Relaxed structures from a DFT study of one added water molecule (whole or as two hydroxyls) in amorphous In-Ga-Zn oxide (In:Ga:Zn = 2:1:1)

They can include metastable forms and reference structures, such as a clean host or a free molecule. Learned potentials proposed many of the starting structures, and made any amorphous part.

A periodic cell (Ga18H2In36O100Zn18), relaxed in r2SCAN:
174
Lattice="12.996 0 0 0 12.996 0 0 0 12.996" pbc="T T T"
O 3.34 0.994 0.134
O 10.365 2.368 0.07
O 5.656 2.501 0.109
O 2.984 6.251 0.122
Zn 4.213 11.634 0.123
O 5.349 8.441 0.166
In 10.314 6.391 0.375
In 7.376 8.619 0.453
O 8.583 12.664 0.504
O 11.265 12.855 0.598
O 5.666 12.787 0.808
In 12.074 3.606 0.95
In 4.791 6.707 1.143
O 1.045 10.432 1.066
H 12.041 12.833 1.2
Ga 9.746 0.941 1.285
Zn 8.635 3.889 1.287
O 8.855 7.508 1.307
In 12.274 9.321 1.344
Zn 5.796 3.954 1.427
Zn 2.521 4.392 1.417
Ga 2.486 9.019 1.411
O 0.615 5.031 1.538
O 8.167 2.03 1.565
O 1.026 7.864 1.707
O 0.882 0.319 1.802
O 10.389 4.715 1.777
O 3.663 10.65 1.811
Zn 7.161 11.995 1.827
In 4.372 1.161 1.945
O 7.116 10.121 1.917
O 11.448 7.408 1.972
O 4.208 5.132 2.422
O 6.381 7.492 2.398
O 10.648 10.213 2.437
O 3.714 8.079 2.484
O 2.765 2.806 2.571
O 7.303 4.536 2.583
In 1.999 11.742 2.582
In 5.311 9.46 2.733
O 12.117 2.434 2.753
In 9.74 8.371 2.929
O 5.474 2.533 3.009
O 9.975 0.465 3.079
In 0.162 6.564 3.17
In 1.077 1.885 3.363
Ga 7.173 6.188 3.382
In 7.427 2.018 3.535
O 6.857 12.947 3.495
O 3.255 0.233 3.55
Ga 10.159 4.978 3.582
Zn 4.103 3.639 3.807
Zn 10.234 11.543 3.762
Ga 10.823 1.873 3.923
Zn 3.681 6.525 3.916
O 8.966 6.349 3.97
H 0.706 9.742 3.995
O 0.951 10.706 3.992
O 9.582 3.297 4.165
O 11.723 5.474 4.352
O 1.827 6.096 4.37
O 0.045 8.274 4.51
O 5.879 10.135 4.651
O 9.691 8.846 4.881
Ga 6.815 11.771 4.917
O 6.273 6.518 4.977
O 0.836 3.184 5.066
O 1.008 0.602 5.176
O 3.647 7.898 5.3
O 11.449 11.379 5.328
O 8.652 11.605 5.277
Ga 2.923 0.442 5.406
O 4.106 4.658 5.389
O 7.352 2.481 5.543
O 10.941 1.422 5.683
In 11.608 9.122 5.759
In 2.007 4.632 5.9
Zn 8.904 7.036 5.87
In 1.659 7.854 5.934
In 5.516 8.421 5.912
In 0.495 11.649 5.865
O 2.739 11.715 6.03
Ga 11.777 5.631 6.206
Zn 12.784 2.106 6.261
In 9.234 3.223 6.35
Zn 8.896 10.007 6.326
O 5.798 12.511 6.284
Zn 10.262 12.668 6.329
In 5.999 5.075 6.451
O 3.765 1.579 6.605
O 10.742 7.085 6.629
O 7.594 8.526 6.587
In 5.904 1.596 6.74
O 0.469 6.099 6.716
O 8.201 5.11 6.843
O 0.626 9.604 6.754
O 11.186 4.074 6.938
In 4.273 11.46 7.364
O 10.518 9.723 7.467
O 4.63 9.393 7.626
O 5.525 3.545 7.786
O 5.833 6.766 7.879
O 2.22 4.451 7.951
O 2.252 7.536 8.038
O 12.791 11.998 8.004
O 9.637 12.439 8.101
O 12.697 1.964 8.159
O 9.561 2.548 8.251
Ga 7.234 7.936 8.286
Zn 10.61 7.965 8.416
O 7.099 1.393 8.463
In 3.587 3.107 8.637
In 1.121 10.39 8.609
Ga 11.322 3.167 8.705
Zn 8.602 5.254 8.773
In 0.949 6.038 8.802
Ga 3.611 8.427 8.838
O 2.458 12.164 8.773
O 8.808 7.209 8.982
In 0.928 0.586 9.107
In 10.988 11.179 9.064
O 5.192 11.707 9.215
In 8.964 0.881 9.463
O 12.113 7.165 9.5
Zn 5.87 0.411 9.577
Zn 6.669 3.059 9.554
O 12.533 4.44 9.592
Zn 5.359 5.94 9.572
O 7.295 9.2 9.561
O 2.646 9.681 9.877
O 4.947 2.018 10.019
O 2.156 2.181 10.025
O 9.941 4.716 10.054
O 7.024 4.933 10.053
O 10.187 9.425 10.058
O 4.171 4.601 10.248
O 12.757 10.149 10.2
O 4.414 7.578 10.307
Zn 3.512 11.509 10.315
O 10.857 2.326 10.414
Ga 11.367 5.792 10.55
In 6.7 10.815 10.61
Ga 8.728 8.348 10.658
O 10.253 12.49 10.788
O 1.481 5.709 10.893
O 7.241 12.786 10.878
O 0.275 0.048 11.042
O 8.093 2.285 11.04
In 0.874 3.566 10.985
Ga 11.623 8.762 11.098
Ga 9.573 3.366 11.382
Ga 3.21 5.383 11.543
O 10.355 7.295 11.479
O 4.9 10.548 11.59
In 11.552 0.951 11.735
O 7.565 7.321 11.701
Ga 4.317 8.785 11.716
In 4.034 2.44 11.791
Ga 7.262 5.533 11.821
In 1.219 10.091 11.81
O 8.187 9.931 11.956
O 2.505 11.76 12.006
O 0.074 8.268 12.158
O 11.952 5.286 12.337
O 2.604 3.775 12.434
In 9.747 11.255 12.437
O 8.806 4.731 12.54
In 7.1 1.062 12.616
O 0.14 2.361 12.559
O 2.72 8.85 12.576
O 11.241 9.922 12.617
In 1.409 0.495 12.75
O 5.806 5.301 12.905
In 0.843 6.544 12.94

A periodic cell (Ga18H2In36O100Zn18), relaxed in HSE06:
174
Lattice="12.996 0 0 0 12.996 0 0 0 12.996" pbc="T T T"
O 3.345 1.01 0.107
O 10.357 2.385 0.085
O 2.948 6.326 0.138
Zn 4.202 11.58 0.11
O 5.69 2.472 0.213
O 5.328 8.374 0.155
In 10.291 6.413 0.395
In 7.338 8.603 0.451
O 8.604 12.662 0.488
O 11.284 12.883 0.598
O 5.699 12.751 0.703
In 12.053 3.638 0.952
O 0.996 10.422 1.016
In 4.759 6.676 1.192
H 12.087 12.901 1.166
Ga 9.762 0.936 1.286
Zn 8.612 3.893 1.323
O 8.863 7.57 1.306
In 12.252 9.324 1.318
Ga 2.49 8.974 1.389
O 8.192 2.016 1.588
Zn 5.724 3.965 1.574
Zn 2.523 4.331 1.576
O 0.621 5.02 1.565
O 0.845 0.329 1.721
O 0.996 7.876 1.714
O 3.621 10.559 1.728
O 10.372 4.742 1.787
Zn 7.149 11.954 1.776
In 4.458 1.128 1.864
O 7.041 10.092 1.892
O 11.444 7.417 1.979
O 4.186 5.081 2.428
O 6.362 7.476 2.415
O 3.69 8.043 2.505
O 10.678 10.216 2.461
In 1.939 11.73 2.479
O 7.308 4.556 2.613
O 2.76 2.707 2.711
In 5.253 9.44 2.727
O 12.078 2.477 2.756
In 9.763 8.392 2.931
O 5.492 2.48 3.025
O 9.983 0.48 3.084
In 0.165 6.58 3.189
O 3.529 12.888 3.259
In 0.988 1.905 3.36
Ga 7.165 6.195 3.409
In 7.422 1.915 3.521
O 6.881 12.869 3.468
Ga 10.157 5.01 3.591
Zn 10.25 11.559 3.776
Ga 10.788 1.903 3.927
Zn 3.71 6.351 3.995
O 8.968 6.39 3.969
H 0.779 9.69 3.968
O 1.096 10.621 3.98
Zn 4.085 3.184 4.181
O 9.607 3.348 4.208
O 11.72 5.498 4.365
O 1.793 6.065 4.398
O 0.052 8.251 4.564
O 5.869 10.108 4.637
O 1.246 0.388 4.755
O 9.756 8.876 4.884
Ga 6.836 11.727 4.908
Ga 3.13 0.274 5.022
O 6.307 6.517 5.025
O 0.832 3.097 5.173
O 3.655 7.82 5.32
O 11.534 11.409 5.312
O 8.675 11.59 5.265
O 4.085 4.704 5.38
O 7.44 2.343 5.516
O 10.939 1.439 5.676
O 4.046 1.71 5.68
Zn 8.926 7.152 5.819
In 11.664 9.2 5.762
In 0.609 11.673 5.788
In 1.975 4.619 5.917
In 1.675 7.841 5.944
In 5.51 8.408 5.885
O 2.841 11.777 6.045
Ga 11.757 5.659 6.216
Zn 8.935 10.029 6.344
O 5.855 12.466 6.316
Zn 12.528 2.447 6.383
In 9.193 3.22 6.364
Zn 10.368 12.678 6.363
In 5.946 5.093 6.501
O 7.601 8.556 6.58
In 5.924 1.574 6.67
O 0.445 6.093 6.748
O 10.695 7.067 6.663
O 0.693 9.661 6.739
O 11.202 4.061 6.933
O 8.107 4.997 6.912
In 4.333 11.427 7.362
O 10.567 9.739 7.468
O 4.642 9.378 7.609
O 5.41 3.475 7.745
O 5.851 6.769 7.902
O 2.204 4.481 7.968
O 2.239 7.523 8.043
O 12.786 12.052 7.959
O 9.659 12.444 8.106
O 12.621 2.015 8.239
O 9.543 2.549 8.257
Ga 7.238 7.961 8.271
O 7.06 1.414 8.448
Zn 10.603 7.974 8.426
In 1.099 10.485 8.594
Ga 11.247 3.209 8.815
In 3.596 3.312 8.844
Zn 8.573 5.267 8.804
In 0.925 6.056 8.825
Ga 3.575 8.459 8.82
O 2.431 12.252 8.766
O 8.79 7.218 8.989
In 0.903 0.651 9.085
In 10.997 11.19 9.079
O 5.16 11.755 9.226
In 8.947 0.88 9.451
Zn 6.664 3.069 9.545
O 12.098 7.169 9.527
O 7.296 9.223 9.548
Zn 5.851 0.456 9.602
O 12.508 4.458 9.646
Zn 5.408 6.058 9.659
O 2.614 9.733 9.814
O 2.14 2.253 10.016
O 4.949 2.078 10.102
O 9.949 4.689 10.057
O 7.006 4.932 10.086
O 10.178 9.421 10.053
O 12.746 10.178 10.194
O 4.2 4.714 10.325
O 4.413 7.653 10.277
Zn 3.472 11.539 10.3
O 10.773 2.296 10.451
Ga 11.348 5.804 10.584
In 6.676 10.822 10.599
Ga 8.706 8.353 10.663
O 10.262 12.485 10.786
O 7.257 12.78 10.842
O 1.472 5.682 10.915
O 0.276 0.129 11.021
In 0.868 3.583 11.014
O 8.059 2.28 11.053
Ga 11.608 8.76 11.098
Ga 9.533 3.355 11.426
O 10.33 7.292 11.489
Ga 3.181 5.394 11.627
O 4.891 10.529 11.566
In 11.545 0.958 11.748
O 7.546 7.308 11.699
Ga 4.305 8.78 11.729
In 1.201 10.097 11.805
In 4.099 2.497 11.897
Ga 7.23 5.521 11.87
O 8.156 9.926 11.951
O 2.48 11.768 11.992
O 0.056 8.265 12.155
O 11.933 5.322 12.378
In 9.721 11.247 12.395
O 2.634 3.788 12.506
O 2.692 8.862 12.54
In 7.119 1.046 12.604
O 0.118 2.405 12.56
O 8.785 4.729 12.559
O 11.195 9.91 12.612
In 1.422 0.528 12.715
O 5.782 5.274 12.945
In 0.821 6.547 12.974

A periodic cell (Ga18H2In36O100Zn18), relaxed in r2SCAN:
174
Lattice="12.996 0 0 0 12.996 0 0 0 12.996" pbc="T T T"
O 5.589 2.517 0.025
In 0.872 6.672 0.015
O 3.268 0.973 0.105
O 10.32 2.428 0.11
O 2.999 6.227 0.149
O 5.301 8.444 0.124
Zn 4.124 11.675 0.154
O 10.711 9.944 0.261
O 10.977 12.73 0.343
In 10.465 6.438 0.406
H 10.163 9.127 0.368
In 7.339 8.643 0.469
O 8.364 12.663 0.48
O 5.554 12.822 0.843
In 12.05 3.566 0.96
In 4.844 6.694 1.119
O 9.163 7.915 1.104
Ga 9.71 0.825 1.216
Zn 8.72 3.811 1.207
H 10.813 10.223 1.285
O 1.07 10.364 1.257
Zn 5.87 3.912 1.373
Zn 2.537 4.413 1.393
O 0.611 5.014 1.514
Ga 2.565 9.025 1.465
O 8.154 2.002 1.555
O 10.396 4.744 1.775
Zn 7.052 12.039 1.845
O 1.052 0.351 1.918
In 4.28 1.212 1.939
O 1.178 7.784 1.907
O 7.105 10.157 1.928
O 3.696 10.647 1.861
O 11.543 7.329 2.127
O 6.542 7.465 2.289
O 4.226 5.185 2.451
O 3.833 8.075 2.495
O 2.771 2.849 2.572
O 7.368 4.498 2.554
In 12.84 9.358 2.687
O 10.874 10.168 2.685
In 2.087 11.763 2.747
O 12.127 2.453 2.793
In 5.351 9.488 2.759
O 5.483 2.563 2.94
O 9.96 0.416 3.046
In 9.842 8.278 3.001
In 0.143 6.316 3.202
In 1.095 1.894 3.396
Ga 7.168 6.133 3.358
In 7.428 2.043 3.521
O 6.833 12.974 3.534
Ga 10.124 4.908 3.583
O 3.316 0.302 3.673
Zn 4.147 3.673 3.78
Zn 10.191 11.574 3.843
Ga 10.806 1.822 3.886
O 8.978 6.342 3.916
Zn 3.647 6.554 3.876
O 0.963 10.63 3.988
O 9.541 3.232 4.167
O 11.701 5.285 4.394
O 1.826 6.076 4.417
O 12.865 8.122 4.525
O 5.869 10.137 4.684
O 9.649 8.824 4.931
Ga 6.795 11.786 4.936
O 6.304 6.506 4.958
O 0.869 3.157 5.104
O 0.985 0.574 5.249
O 3.624 7.889 5.294
O 8.631 11.575 5.263
O 4.134 4.605 5.412
O 11.424 11.304 5.413
Ga 2.889 0.451 5.503
O 7.317 2.491 5.55
O 10.944 1.382 5.656
Zn 8.837 7.024 5.84
In 0.504 11.558 5.822
In 2.044 4.607 5.922
In 1.62 7.842 5.91
In 5.502 8.4 5.903
In 11.558 9.084 5.857
O 2.727 11.693 6.068
Ga 11.766 5.546 6.224
Zn 12.799 2.028 6.265
O 5.773 12.509 6.312
In 9.219 3.157 6.386
Zn 8.857 10.022 6.384
Zn 10.267 12.677 6.35
In 5.999 5.055 6.456
O 10.692 6.991 6.585
O 7.57 8.509 6.603
O 3.724 1.565 6.735
In 5.865 1.606 6.737
O 0.44 6.071 6.732
O 8.189 5.075 6.845
O 0.575 9.536 6.795
O 11.132 4.028 6.989
In 4.265 11.42 7.384
O 4.671 9.361 7.631
O 10.445 9.592 7.588
O 5.517 3.548 7.815
O 5.828 6.744 7.895
O 2.24 4.434 7.957
O 2.279 7.481 7.994
O 12.727 11.938 8.047
O 9.477 12.268 8.006
O 12.702 1.946 8.165
O 9.619 2.371 8.255
Zn 10.53 7.781 8.347
Ga 7.187 7.957 8.309
O 7.033 1.379 8.458
In 3.564 3.057 8.641
Ga 11.322 3.137 8.726
In 1.084 10.377 8.668
Zn 8.544 5.272 8.77
In 1.005 5.999 8.797
Ga 3.611 8.396 8.815
O 2.391 12.157 8.822
O 8.771 7.232 9.026
In 10.931 11.148 9.039
In 0.877 0.572 9.167
O 5.098 11.69 9.253
In 8.843 0.76 9.38
O 12.067 7.187 9.479
O 7.322 9.261 9.534
Zn 5.79 0.393 9.568
Zn 6.643 3.048 9.592
O 12.562 4.493 9.557
Zn 5.326 5.91 9.583
O 2.653 9.632 9.838
O 4.915 2.01 10.025
O 9.936 4.675 9.95
O 2.106 2.206 10.069
O 7.01 4.937 10.065
O 4.128 4.59 10.261
O 4.395 7.567 10.312
O 12.755 10.103 10.29
O 10.199 9.571 10.37
Zn 3.379 11.465 10.375
O 11.052 2.483 10.517
Ga 11.345 5.723 10.545
In 6.566 10.792 10.627
O 10.212 12.556 10.591
Ga 8.71 8.414 10.685
Ga 11.72 8.547 10.848
O 7.192 12.763 10.848
O 1.444 5.798 10.917
O 8.123 2.26 11.002
In 0.78 3.579 11.049
O 0.23 0.016 11.085
Ga 9.59 3.356 11.364
O 10.361 7.23 11.439
Ga 3.152 5.388 11.536
O 4.771 10.553 11.622
O 7.574 7.356 11.721
Ga 4.191 8.778 11.715
In 11.501 0.94 11.755
In 3.911 2.414 11.757
Ga 7.309 5.558 11.817
O 8.067 9.987 11.953
In 1.013 10.095 12.079
O 2.376 11.692 12.099
In 9.58 11.419 12.241
O 11.98 5.247 12.315
O 12.853 8.302 12.271
O 2.533 3.793 12.428
O 8.854 4.755 12.5
In 7.022 1.077 12.591
O 0.131 2.325 12.62
O 2.594 8.781 12.607
In 1.303 0.453 12.851
O 5.878 5.299 12.925

A periodic cell (Ga18H2In36O100Zn18), relaxed in HSE06:
174
Lattice="12.996 0 0 0 12.996 0 0 0 12.996" pbc="T T T"
In 0.863 6.669 0.038
O 3.258 1.058 0.099
O 10.319 2.433 0.112
O 2.989 6.28 0.113
O 5.314 8.412 0.097
O 10.677 9.958 0.25
Zn 4.131 11.637 0.152
O 10.936 12.743 0.336
In 10.466 6.451 0.416
H 10.13 9.146 0.372
In 7.341 8.637 0.46
O 8.335 12.693 0.484
O 5.509 12.847 0.837
In 12.043 3.58 0.958
In 4.836 6.69 1.115
O 9.166 7.93 1.119
Ga 9.695 0.842 1.226
Zn 8.722 3.823 1.232
H 10.825 10.224 1.248
Zn 5.889 3.897 1.344
O 1.069 10.365 1.268
Zn 2.52 4.398 1.403
O 0.609 5.029 1.525
Ga 2.565 9.028 1.461
O 8.173 2.015 1.601
O 10.397 4.755 1.781
Zn 7.005 12.05 1.829
O 1.089 0.365 1.912
In 4.229 1.206 1.948
O 1.177 7.798 1.922
O 7.052 10.166 1.875
O 3.691 10.64 1.869
O 11.548 7.311 2.133
O 6.53 7.467 2.287
O 4.172 5.197 2.433
O 3.837 8.079 2.479
O 2.753 2.836 2.6
O 7.348 4.515 2.551
In 12.865 9.372 2.714
O 10.909 10.155 2.681
In 2.092 11.765 2.737
O 12.132 2.463 2.789
In 5.348 9.479 2.754
O 5.469 2.556 2.894
O 9.989 0.418 3.042
In 9.879 8.275 3
In 0.146 6.33 3.215
In 1.079 1.892 3.409
Ga 7.166 6.144 3.359
In 7.388 2.012 3.519
O 6.829 12.955 3.536
Ga 10.136 4.922 3.59
O 3.339 0.265 3.675
Zn 4.159 3.688 3.761
Zn 10.231 11.574 3.837
Ga 10.806 1.835 3.885
O 8.976 6.345 3.916
Zn 3.613 6.578 3.862
O 0.987 10.647 3.99
O 9.568 3.255 4.193
O 11.704 5.316 4.405
O 1.812 6.078 4.438
O 12.881 8.14 4.542
O 5.884 10.115 4.668
O 9.684 8.812 4.921
Ga 6.811 11.767 4.932
O 6.288 6.497 4.957
O 0.884 3.141 5.118
O 1.012 0.557 5.246
O 8.644 11.557 5.247
O 3.613 7.904 5.293
O 4.133 4.591 5.412
O 11.457 11.298 5.412
Ga 2.911 0.436 5.503
O 7.33 2.446 5.536
O 10.979 1.367 5.637
Zn 8.86 7.029 5.838
In 0.531 11.547 5.824
In 2.049 4.598 5.918
In 1.623 7.834 5.937
In 5.502 8.385 5.883
In 11.574 9.092 5.867
O 2.745 11.696 6.111
Ga 11.765 5.553 6.238
Zn 12.805 2.011 6.271
O 5.8 12.487 6.314
In 9.207 3.183 6.378
Zn 8.866 10.001 6.356
Zn 10.301 12.674 6.355
In 5.982 5.063 6.466
O 10.701 7 6.605
O 7.568 8.496 6.592
O 3.76 1.552 6.713
In 5.885 1.591 6.741
O 0.44 6.062 6.745
O 0.593 9.546 6.812
O 8.169 5.06 6.852
O 11.12 4.043 6.998
In 4.309 11.387 7.367
O 4.689 9.337 7.615
O 10.448 9.604 7.57
O 5.516 3.54 7.805
O 2.241 4.416 7.945
O 5.835 6.734 7.899
O 2.29 7.444 7.992
O 9.493 12.295 8.01
O 12.692 11.931 8.078
O 12.694 1.94 8.173
O 9.608 2.384 8.226
Ga 7.187 7.955 8.298
Zn 10.534 7.804 8.367
O 7.034 1.365 8.462
In 3.567 3.055 8.636
Ga 11.312 3.131 8.726
In 1.066 10.408 8.689
Zn 8.545 5.273 8.783
In 1.004 5.972 8.794
Ga 3.605 8.391 8.798
O 2.341 12.18 8.859
O 8.766 7.231 9.021
In 10.904 11.146 9.041
In 0.854 0.584 9.194
O 5.081 11.687 9.242
In 8.865 0.784 9.369
O 12.073 7.169 9.496
O 7.315 9.248 9.535
Zn 5.793 0.385 9.57
Zn 6.629 3.038 9.594
O 12.55 4.468 9.581
Zn 5.325 5.907 9.591
O 2.658 9.64 9.79
O 4.895 2.001 10.011
O 9.935 4.671 9.975
O 2.101 2.226 10.064
O 7.005 4.932 10.076
O 4.118 4.59 10.268
O 4.379 7.566 10.3
O 10.224 9.519 10.314
O 12.781 10.096 10.333
Zn 3.365 11.46 10.369
O 10.983 2.429 10.493
Ga 11.348 5.714 10.563
In 6.559 10.776 10.612
O 10.191 12.536 10.599
Ga 8.717 8.408 10.679
O 1.431 5.775 10.903
Ga 11.744 8.532 10.859
O 7.166 12.737 10.857
O 8.117 2.234 10.988
O 0.224 0.051 11.115
In 0.804 3.585 11.051
Ga 9.569 3.343 11.368
Ga 3.139 5.407 11.528
O 10.376 7.227 11.458
O 4.776 10.537 11.607
In 3.935 2.46 11.747
O 7.602 7.348 11.732
Ga 4.193 8.766 11.709
In 11.487 0.944 11.765
Ga 7.308 5.554 11.825
O 8.08 9.983 11.934
In 1.013 10.112 12.104
O 2.379 11.715 12.116
O 11.975 5.259 12.34
O 12.871 8.297 12.29
In 9.54 11.449 12.255
O 2.551 3.818 12.437
O 8.834 4.732 12.506
In 7.004 1.061 12.561
O 0.119 2.355 12.611
O 2.606 8.83 12.605
In 1.322 0.493 12.846
O 5.644 2.542 12.946
O 5.872 5.31 12.927
